Relaxed structures: Pa-3 PtP2(100) on Fm-3m MgO(100)

1 cell of PtP2(100) on 4 of MgO(100), with [001] along [011]; the film is strained by +3.6% and +3.6% in the plane and −1.1% along its normal. The learned potential PET-MAD placed the film on the substrate, for up to three pairs of terminations. DFT then relaxed up to 6 Å on each side of the interface, with the rest of the substrate held and the rest of the film rigid, and the same atoms of each slab alone.

The interface (36 Mg, 36 O, 32 P and 16 Pt atoms), relaxed in r2SCAN+rVV10:
120
Lattice="5.9181 0 0 0 5.9181 0 0 0 53.76" pbc="T T F"
Mg 2.956 0 6.736
Mg 5.915 0 6.736
O 1.477 1.479 6.72
O 4.436 1.479 6.72
Mg 2.956 2.959 6.736
Mg 5.915 2.959 6.736
O 1.477 4.438 6.72
O 4.436 4.438 6.72
O 2.956 -0.001 8.843
O 5.915 -0.001 8.843
Mg 1.477 1.479 8.824
Mg 4.436 1.479 8.824
O 2.956 2.958 8.843
O 5.915 2.958 8.843
Mg 1.477 4.438 8.824
Mg 4.436 4.438 8.824
Mg 2.957 0 10.919
Mg 5.916 0 10.919
O 1.478 1.479 10.936
O 4.437 1.479 10.936
Mg 2.957 2.959 10.919
Mg 5.916 2.959 10.919
O 1.478 4.438 10.936
O 4.437 4.438 10.936
O 0 0 13.019
O 2.959 0 13.019
Mg 1.48 1.48 13.019
Mg 4.439 1.48 13.019
O 0 2.959 13.019
O 2.959 2.959 13.019
Mg 1.48 4.439 13.019
Mg 4.439 4.439 13.019
Mg 0 0 15.111
Mg 2.959 0 15.111
O 1.48 1.48 15.111
O 4.439 1.48 15.111
Mg 0 2.959 15.111
Mg 2.959 2.959 15.111
O 1.48 4.439 15.111
O 4.439 4.439 15.111
O 0 0 17.204
O 2.959 0 17.204
Mg 1.48 1.48 17.204
Mg 4.439 1.48 17.204
O 0 2.959 17.204
O 2.959 2.959 17.204
Mg 1.48 4.439 17.204
Mg 4.439 4.439 17.204
Mg 0.011 0.001 19.302
Mg 2.971 0.001 19.304
O 1.491 1.48 19.302
O 4.45 1.48 19.302
Mg 0.011 2.958 19.304
Mg 2.97 2.958 19.302
O 1.491 4.439 19.305
O 4.45 4.438 19.305
O 0.022 0.006 21.4
O 2.982 0.006 21.405
Mg 1.502 1.48 21.407
Mg 4.461 1.479 21.407
O 0.023 2.953 21.405
O 2.981 2.953 21.4
Mg 1.502 4.44 21.403
Mg 4.461 4.437 21.403
O 1.513 1.482 23.549
O 4.472 1.477 23.549
Mg 0.033 2.965 23.522
Mg 2.99 2.963 23.476
O 1.511 4.446 23.49
O 4.47 4.432 23.49
Mg 0.031 5.915 23.476
Mg 2.992 5.913 23.522
P 0.035 3.694 26.353
P 2.995 5.183 26.353
Pt 2.216 3.008 27.002
Pt 5.175 5.869 27.002
P 1.57 0.665 27.357
P 4.528 2.293 27.358
P 1.429 3.623 29.073
P 4.389 5.253 29.074
Pt 2.097 0.013 29.655
Pt 5.056 2.945 29.656
P 5.713 0.665 30.252
P 2.753 2.294 30.251
P 5.689 3.609 31.879
P 2.73 5.265 31.875
Pt 5.042 0 32.486
Pt 2.079 2.958 32.485
P 1.435 0.648 33.095
P 4.388 2.305 33.096
P 1.435 3.61 34.702
P 4.389 5.261 34.702
Pt 2.082 0 35.312
Pt 5.042 2.957 35.311
P 5.689 0.651 35.918
P 2.731 2.31 35.921
P 5.689 3.609 37.53
P 2.73 5.265 37.527
Pt 5.042 0 38.137
Pt 2.079 2.958 38.136
P 1.435 0.648 38.746
P 4.388 2.305 38.747
P 1.435 3.61 40.353
P 4.389 5.261 40.353
Pt 2.082 0 40.963
Pt 5.042 2.957 40.962
P 5.689 0.651 41.569
P 2.731 2.31 41.572
P 5.708 3.628 43.183
P 2.75 5.255 43.184
Pt 2.083 2.968 43.77
Pt 5.043 5.915 43.771
P 1.42 0.668 44.336
P 4.38 2.296 44.337
P 1.455 3.634 46.121
P 4.412 5.248 46.121
Pt 2.101 0.067 46.474
Pt 5.064 2.898 46.476
P 5.845 0.75 47.08
P 2.886 2.214 47.08

The strained slab of Pa-3 PtP2(100) alone (32 P and 16 Pt atoms), relaxed in r2SCAN+rVV10:
48
Lattice="5.9181 0 0 0 5.9181 0 0 0 34.56" pbc="T T F"
P 0.215 3.706 6.909
P 3.174 5.173 6.908
Pt 2.385 3.018 7.558
Pt 5.344 5.86 7.557
P 1.742 0.66 7.907
P 4.701 2.3 7.908
P 1.6 3.624 9.629
P 4.558 5.254 9.628
Pt 2.266 0.015 10.211
Pt 5.226 2.945 10.211
P 5.881 0.664 10.808
P 2.922 2.295 10.808
P 5.861 3.609 12.434
P 2.902 5.266 12.431
Pt 5.214 0 13.041
Pt 2.251 2.958 13.041
P 1.607 0.648 13.65
P 4.56 2.306 13.651
P 1.607 3.61 15.257
P 4.562 5.262 15.258
Pt 2.254 0 15.867
Pt 5.214 2.958 15.867
P 5.861 0.651 16.474
P 2.903 2.311 16.476
P 5.861 3.609 18.086
P 2.902 5.266 18.082
Pt 5.214 0 18.693
Pt 2.251 2.958 18.692
P 1.607 0.648 19.302
P 4.56 2.306 19.303
P 1.607 3.61 20.909
P 4.562 5.262 20.909
Pt 2.254 0 21.519
Pt 5.214 2.958 21.518
P 5.861 0.651 22.125
P 2.903 2.311 22.128
P 5.88 3.628 23.739
P 2.922 5.255 23.739
Pt 2.256 2.969 24.326
Pt 5.215 5.915 24.327
P 1.592 0.668 24.892
P 4.552 2.296 24.892
P 1.627 3.635 26.677
P 4.584 5.248 26.676
Pt 2.273 0.067 27.029
Pt 5.236 2.898 27.032
P 0.098 0.751 27.636
P 3.058 2.215 27.636
